Relaxed surfaces of C5Zr4Ta2 (P-3m1)

Miller indices refer to the conventional cell with roughly a = 3.3 Å, c = 15.8 Å. A slab's termination, or an adsorbate's site, needn't be the most stable one. Unless it was free, the lattice is the bulk crystal's, which may come from another functional.

A (01-14) slab (25 C, 10 Ta and 20 Zr atoms), relaxed in r2SCAN with the first 11 atoms held:
55
Lattice="3.2734 0 0 0 19.4762 0 0 0 24.5561" pbc="T T F"
C 1.637 8.378 12.11
C 1.637 4.988 12.213
Zr 0 6.596 12.223
C 1.637 1.65 12.278
Zr 0 3.304 12.256
Ta 0 9.799 12.254
Ta 0 12.978 12.302
Zr 0 16.181 12.333
C 1.637 17.789 12.343
Zr 0 19.473 12.3
C 1.637 14.399 12.446
C 1.637 1.737 7.551
Zr 0 3.283 7.63
C 1.637 5.265 7.57
C 1.637 17.822 7.599
C 1.637 14.46 7.695
Zr 0 16.142 7.723
Zr 0 19.442 7.657
Ta 0 6.58 7.848
Zr 0 12.88 7.893
C 1.637 11.116 7.963
Ta 0 9.811 8.32
C 0 0.004 9.906
Zr 1.637 1.636 9.936
C 0 3.307 9.858
C 0 6.604 9.912
Zr 1.637 4.924 9.957
Ta 1.637 8.099 10.017
C 0 16.181 9.963
Zr 1.637 17.812 9.985
Zr 1.637 14.556 10.061
Ta 1.637 11.419 10.241
C 0 12.896 10.15
Ta 1.637 11.358 14.315
C 0 9.881 14.406
Zr 1.637 8.221 14.495
Ta 1.637 14.678 14.539
Zr 1.637 1.665 14.62
C 0 3.297 14.65
Zr 1.637 4.965 14.571
C 0 6.596 14.593
C 0 16.173 14.644
Zr 1.637 17.853 14.599
C 0 19.47 14.698
Ta 0 12.966 16.236
C 1.637 11.661 16.593
Zr 0 9.897 16.663
Ta 0 16.198 16.708
Zr 0 6.635 16.833
Zr 0 0.018 16.927
Zr 0 3.335 16.899
C 1.637 8.317 16.861
C 1.637 1.564 17.006
C 1.637 4.955 16.957
C 1.637 17.512 16.986

A (01-13) slab (25 C, 10 Ta and 20 Zr atoms), relaxed in r2SCAN with the first 19 atoms held:
55
Lattice="3.2734 0 0 -1.6367 17.9741 0 0 0 27.0318" pbc="T T F"
C 0 3.318 11.381
Zr 1.637 4.912 11.598
C 0 6.693 11.714
Ta 1.637 8.085 12.039
Ta 1.637 11.231 12.495
C 0 12.622 12.82
Zr 1.637 14.403 12.936
C 0 15.997 13.153
Zr 1.637 17.673 13.325
C 1.637 1.341 13.516
Zr 0 2.984 13.706
C 1.637 4.66 13.879
Zr 0 6.253 14.096
C 1.637 8.035 14.212
Ta 0 9.426 14.537
Ta 0 12.572 14.992
C 1.637 13.963 15.318
Zr 0 15.745 15.434
C 1.637 17.338 15.65
C 0 9.98 8.002
Zr 1.637 11.71 8.128
C 0 13.292 8.138
Ta 1.637 8.662 8.315
Zr 1.637 14.96 8.368
C 0 16.603 8.465
Zr 0 0.249 8.732
C 1.637 1.946 8.849
Zr 0 3.492 9.117
C 1.637 5.284 9.251
Ta 0 6.622 9.589
Ta 0 9.957 10.314
C 1.637 11.459 10.379
Zr 0 13.094 10.478
C 1.637 14.707 10.613
Zr 0 16.329 10.825
C 0 0.005 10.97
Zr 1.637 1.626 11.208
Zr 1.637 1.056 15.823
C 0 2.677 16.062
Zr 1.637 4.328 16.207
C 0 5.95 16.418
Zr 1.637 7.563 16.554
C 0 9.198 16.653
Ta 1.637 10.7 16.717
Ta 1.637 14.035 17.443
C 0 15.373 17.781
Zr 1.637 17.164 17.914
C 1.637 0.737 18.182
Zr 0 2.434 18.299
C 1.637 4.054 18.566
Zr 0 5.697 18.664
Ta 0 11.995 18.717
C 1.637 7.365 18.894
Zr 0 8.947 18.904
C 1.637 10.677 19.03

A (0001) slab (5 C, 2 Ta and 4 Zr atoms), relaxed in r2SCAN with the first 3 atoms held:
11
Lattice="3.2734 0 0 -1.6367 2.8348 0 0 0 28.2784" pbc="T T F"
Zr 1.637 0.945 12.782
C 0 0 14.139
Zr 0 1.89 15.496
Ta 0 1.89 7.532
C 1.637 0.945 8.514
Zr 0 0 10.094
C 0 1.89 11.385
C 1.637 0.945 16.894
Zr 0 0 18.184
C 0 1.89 19.764
Ta 1.637 0.945 20.747

A (01-15) slab (25 C, 10 Ta and 20 Zr atoms), relaxed in r2SCAN with the first 21 atoms held:
55
Lattice="3.2734 0 0 -1.6367 21.252 0 0 0 25.2643" pbc="T T F"
Zr 0 19.611 10.721
C 1.637 17.941 10.947
Zr 0 16.341 11.111
Ta 0 13.154 11.428
C 1.637 14.583 11.417
C 1.637 8.56 11.735
Ta 0 9.989 11.724
Zr 0 6.801 12.041
C 1.637 5.201 12.205
Zr 0 3.532 12.431
C 1.637 1.891 12.632
Zr 0 0.249 12.833
C 0 19.832 13.059
Zr 1.637 18.232 13.223
Ta 1.637 15.045 13.54
C 0 16.473 13.529
C 0 10.451 13.847
Ta 1.637 11.879 13.837
Zr 1.637 8.692 14.153
C 0 7.092 14.317
Zr 1.637 5.423 14.543
C 1.637 4.92 7.555
Ta 0 6.232 7.639
Zr 0 2.992 7.847
C 1.637 1.454 7.937
Zr 1.637 20.963 8.238
C 0 19.35 8.364
Zr 1.637 17.699 8.675
C 0 16.031 8.777
Zr 1.637 14.471 9.089
C 0 12.698 9.221
C 0 6.744 9.64
Ta 1.637 8.207 9.678
Ta 1.637 11.426 9.695
Zr 1.637 4.931 9.954
C 0 3.309 10.053
Zr 1.637 1.633 10.313
C 0 0.003 10.463
C 0 3.778 14.802
Zr 1.637 2.148 14.952
C 0 0.472 15.211
Zr 0 20.102 15.31
Ta 0 13.607 15.57
Ta 0 16.827 15.587
C 1.637 18.289 15.625
C 1.637 12.335 16.043
Zr 0 10.562 16.175
C 1.637 9.003 16.487
Zr 0 7.335 16.589
C 1.637 5.684 16.9
Zr 0 4.071 17.027
C 1.637 2.327 17.327
Zr 0 0.789 17.417
Ta 1.637 18.801 17.625
C 0 20.114 17.709

A (01-16) slab (30 C, 12 Ta and 24 Zr atoms), relaxed in r2SCAN with the first 26 atoms held:
66
Lattice="3.2734 0 0 0 23.2389 0 0 0 27.9381" pbc="T T F"
C 0 19.981 11.798
Zr 0 6.911 11.968
Zr 1.637 18.402 12.107
C 1.637 5.333 12.277
C 0 16.679 12.571
Zr 0 3.691 12.654
Ta 1.637 15.257 12.712
C 1.637 2.075 13.003
Ta 1.637 12.132 13.295
Zr 0 0.459 13.352
C 0 10.71 13.435
C 1.637 22.056 13.729
Zr 1.637 8.986 13.9
Zr 0 20.477 14.038
C 0 7.408 14.209
C 1.637 18.754 14.503
Zr 1.637 5.766 14.586
Ta 0 17.332 14.643
C 0 4.15 14.935
Ta 0 14.207 15.227
Zr 1.637 2.534 15.284
C 1.637 12.785 15.367
C 0 0.892 15.661
Zr 0 11.061 15.832
Zr 1.637 22.552 15.97
C 1.637 9.483 16.14
C 1.637 4.624 7.674
Ta 0 5.939 7.664
Zr 0 2.715 8.139
C 1.637 1.199 8.366
Zr 0 22.724 8.829
C 1.637 21.138 9.101
Ta 1.637 7.987 9.461
C 0 6.583 9.64
Zr 0 19.52 9.555
C 1.637 17.88 9.812
Zr 1.637 4.833 10.067
C 0 3.226 10.305
Zr 0 16.347 10.263
C 1.637 14.607 10.561
Zr 1.637 1.594 10.723
C 0 23.223 11.014
Ta 0 13.374 11.153
C 1.637 8.733 11.448
Ta 0 10.152 11.407
Zr 1.637 21.605 11.433
Zr 0 7.858 16.505
Ta 1.637 19.311 16.531
C 0 20.73 16.49
Ta 1.637 16.09 16.785
C 1.637 6.241 16.924
Zr 0 4.631 17.215
C 0 14.857 17.377
C 1.637 2.999 17.634
Zr 1.637 13.117 17.675
Zr 0 1.392 17.871
C 0 11.584 18.127
C 1.637 22.88 18.298
Zr 1.637 9.944 18.383
Ta 0 21.476 18.477
C 0 8.326 18.837
Zr 1.637 6.739 19.109
C 0 5.026 19.572
Zr 1.637 3.51 19.799
Ta 1.637 0.286 20.274
C 0 1.6 20.264

A (01-19) slab (35 C, 14 Ta and 28 Zr atoms), relaxed in r2SCAN with the first 47 atoms held:
77
Lattice="3.2734 0 0 -1.6367 30.028 0 0 0 30.2685" pbc="T T F"
Ta 1.637 12.333 11.985
C 0 24.563 11.991
C 0 0 12.144
C 1.637 5.465 12.298
C 0 10.965 12.397
Zr 1.637 23.073 12.598
Zr 0 28.51 12.799
Zr 0 3.927 12.985
Zr 1.637 9.363 13.185
C 0 21.472 13.387
Ta 0 14.741 13.48
C 1.637 26.971 13.486
C 1.637 2.409 13.639
C 0 7.874 13.793
Ta 1.637 20.104 13.799
C 1.637 13.373 13.892
Zr 0 25.482 14.093
Zr 0 0.89 14.294
Zr 1.637 6.336 14.48
Zr 0 11.772 14.68
C 1.637 23.88 14.882
Ta 1.637 17.15 14.975
C 0 29.38 14.981
C 0 4.817 15.134
C 1.637 10.283 15.288
Ta 0 22.512 15.294
C 0 15.782 15.387
Zr 1.637 27.891 15.588
Zr 1.637 3.299 15.789
Zr 0 8.744 15.975
Zr 1.637 14.181 16.175
C 0 26.289 16.377
C 0 1.761 16.476
Ta 0 19.559 16.469
C 1.637 7.226 16.629
C 0 12.691 16.783
Ta 1.637 24.921 16.789
C 1.637 18.191 16.882
Zr 1.637 0.271 17.083
Zr 0 5.708 17.284
Zr 1.637 11.153 17.47
Zr 0 16.589 17.67
C 1.637 28.698 17.872
C 1.637 4.169 17.97
C 0 9.635 18.124
C 1.637 15.1 18.278
Ta 0 27.33 18.284
Ta 0 5.153 7.655
C 1.637 3.868 7.921
Zr 0 2.096 8.746
Ta 1.637 7.524 9.05
C 1.637 0.657 9.272
C 0 6.183 9.451
Zr 1.637 29.107 10.059
Zr 1.637 4.544 10.229
Ta 0 9.938 10.537
C 0 27.604 10.625
C 0 3.024 10.771
C 1.637 8.611 10.863
Zr 1.637 26.106 11.392
Zr 1.637 1.508 11.507
Zr 0 6.958 11.704
Zr 0 2.677 18.565
Zr 1.637 8.126 18.762
Zr 0 13.557 18.877
C 1.637 1.023 19.406
C 0 6.611 19.497
C 1.637 12.058 19.643
Ta 1.637 29.725 19.732
Zr 1.637 5.09 20.039
Zr 0 10.555 20.21
C 0 3.451 20.817
C 1.637 8.977 20.997
Ta 1.637 2.11 21.219
Zr 0 7.539 21.522
C 1.637 5.767 22.347
Ta 0 4.481 22.614

A (01-18) slab (35 C, 14 Ta and 28 Zr atoms), relaxed in r2SCAN with the first 47 atoms held:
77
Lattice="3.2734 0 0 0 27.6598 0 0 0 30.2149" pbc="T T F"
Zr 0 6.969 11.784
C 0 0 11.862
Zr 0 20.691 11.939
C 1.637 5.449 12.31
Ta 1.637 12.323 12.369
Zr 1.637 26.108 12.433
C 1.637 19.049 12.64
C 0 10.935 12.706
Zr 0 3.876 12.913
Ta 0 17.661 12.977
C 0 24.535 13.036
Zr 1.637 9.293 13.407
C 1.637 2.324 13.485
Zr 1.637 23.015 13.562
C 0 7.773 13.933
Ta 0 14.648 13.992
Zr 0 0.773 14.056
C 1.637 13.259 14.329
C 0 21.373 14.263
Zr 1.637 6.2 14.536
Ta 1.637 19.985 14.6
C 1.637 26.859 14.659
Zr 0 11.618 15.03
C 0 4.649 15.107
Zr 0 25.339 15.185
C 1.637 10.098 15.556
Ta 1.637 16.972 15.615
Zr 1.637 3.097 15.679
C 1.637 23.698 15.886
C 0 15.584 15.952
Zr 0 8.524 16.159
Ta 0 22.309 16.223
C 0 1.524 16.282
C 1.637 6.973 16.73
Zr 1.637 13.942 16.653
Zr 1.637 0.004 16.808
C 0 12.422 17.179
Ta 0 19.296 17.237
Zr 0 5.421 17.302
C 0 26.022 17.508
C 1.637 17.908 17.575
Zr 1.637 10.849 17.782
Ta 1.637 24.634 17.846
C 1.637 3.848 17.904
Zr 0 16.266 18.276
Zr 0 2.328 18.431
C 0 9.297 18.353
Ta 0 5.384 7.653
C 1.637 4.086 7.852
Zr 0 2.274 8.581
C 1.637 0.807 9.031
Ta 1.637 7.681 9.172
C 0 6.317 9.502
Zr 0 26.85 9.729
Zr 1.637 4.639 10.193
C 1.637 25.311 10.213
C 0 3.091 10.653
Ta 0 10.015 10.789
Zr 0 23.769 10.882
C 1.637 8.669 11.042
Zr 1.637 1.54 11.306
C 1.637 22.148 11.334
Zr 1.637 7.757 18.909
C 1.637 14.809 18.881
C 1.637 0.628 19.173
Zr 0 13.188 19.333
Ta 0 26.942 19.426
C 0 6.206 19.562
Zr 1.637 4.658 20.022
C 1.637 11.646 20.002
Zr 0 10.107 20.486
C 0 2.98 20.713
Ta 1.637 1.616 21.043
C 1.637 8.49 21.184
Zr 0 7.023 21.633
C 1.637 5.212 22.363
Ta 0 3.913 22.562
